Relaxed surfaces of Zr5B8TlBi (P-6m2)

Miller indices refer to the conventional cell with roughly a = 3.2 Å, c = 44.5 Å. A slab's termination, or an adsorbate's site, needn't be the most stable one. Unless it was free, the lattice is the bulk crystal's, which may come from another functional.

A (10-10) slab (64 B, 8 Bi, 8 Tl and 40 Zr atoms), relaxed in r2SCAN+rVV10 with the first 60 atoms held:
120
Lattice="3.2088 0 0 0 44.7432 0 0 0 27.0418" pbc="T T F"
B 1.604 4.213 11.205
B 1.604 7.742 11.205
B 1.604 11.265 11.205
B 1.604 14.792 11.205
Tl 1.604 22.372 11.205
B 1.604 29.951 11.205
B 1.604 33.479 11.205
B 1.604 37.001 11.205
B 1.604 40.53 11.205
Zr 0 2.539 12.131
Zr 0 5.979 12.131
Zr 0 9.506 12.131
Zr 0 13.021 12.131
Zr 0 16.491 12.131
Zr 0 28.252 12.131
Zr 0 31.723 12.131
Zr 0 35.238 12.131
Zr 0 38.764 12.131
Zr 0 42.204 12.131
Tl 1.604 0 13.058
B 1.604 4.222 13.058
B 1.604 7.743 13.058
B 1.604 11.264 13.058
B 1.604 14.785 13.058
Bi 1.604 19.05 13.058
Bi 1.604 25.693 13.058
B 1.604 29.958 13.058
B 1.604 33.479 13.058
B 1.604 37 13.058
B 1.604 40.521 13.058
B 0 4.213 13.984
B 0 7.742 13.984
B 0 11.265 13.984
B 0 14.792 13.984
Tl 0 22.372 13.984
B 0 29.951 13.984
B 0 33.479 13.984
B 0 37.001 13.984
B 0 40.53 13.984
Zr 1.604 2.539 14.91
Zr 1.604 5.979 14.91
Zr 1.604 9.506 14.91
Zr 1.604 13.021 14.91
Zr 1.604 16.491 14.91
Zr 1.604 28.252 14.91
Zr 1.604 31.723 14.91
Zr 1.604 35.238 14.91
Zr 1.604 38.764 14.91
Zr 1.604 42.204 14.91
Tl 0 0 15.837
B 0 4.222 15.837
B 0 7.743 15.837
B 0 11.264 15.837
B 0 14.785 15.837
Bi 0 19.05 15.837
Bi 0 25.693 15.837
B 0 29.958 15.837
B 0 33.479 15.837
B 0 37 15.837
B 0 40.521 15.837
B 1.604 4.266 7.89
B 1.604 14.738 7.901
B 1.604 30.005 7.901
B 1.604 40.477 7.89
Tl 0 22.372 8.322
B 0 4.264 8.397
B 0 14.74 8.408
B 0 30.003 8.408
B 0 40.479 8.397
Zr 1.604 2.546 9.36
Zr 1.604 6.016 9.407
Zr 1.604 12.984 9.414
Zr 1.604 16.485 9.36
Zr 1.604 28.258 9.36
Zr 1.604 31.759 9.414
Zr 1.604 38.727 9.407
Zr 1.604 42.197 9.36
Zr 1.604 9.507 9.474
Zr 1.604 35.236 9.474
Bi 0 19.054 9.76
Bi 0 25.689 9.76
Tl 0 0 10.049
B 0 4.23 10.293
B 0 7.771 10.324
B 0 11.236 10.324
B 0 14.773 10.285
B 0 29.97 10.285
B 0 33.507 10.324
B 0 36.972 10.324
B 0 40.513 10.293
B 1.604 4.197 16.715
B 1.604 11.283 16.749
B 1.604 14.806 16.711
B 1.604 29.937 16.711
B 1.604 33.46 16.749
B 1.604 40.546 16.715
B 1.604 7.717 16.754
B 1.604 37.026 16.754
Tl 1.604 22.372 17.275
Zr 0 5.933 17.62
Zr 0 13.064 17.614
Zr 0 31.679 17.614
Zr 0 38.811 17.62
Zr 0 2.567 17.671
Zr 0 9.507 17.677
Zr 0 16.458 17.661
Zr 0 28.285 17.661
Zr 0 35.236 17.677
Zr 0 42.177 17.671
Tl 1.604 0 18.649
B 1.604 7.673 18.652
B 1.604 11.334 18.655
B 1.604 33.409 18.655
B 1.604 37.07 18.652
Bi 1.604 18.718 19.013
Bi 1.604 26.026 19.013
B 0 7.707 19.166
B 0 11.302 19.168
B 0 33.441 19.168
B 0 37.037 19.166
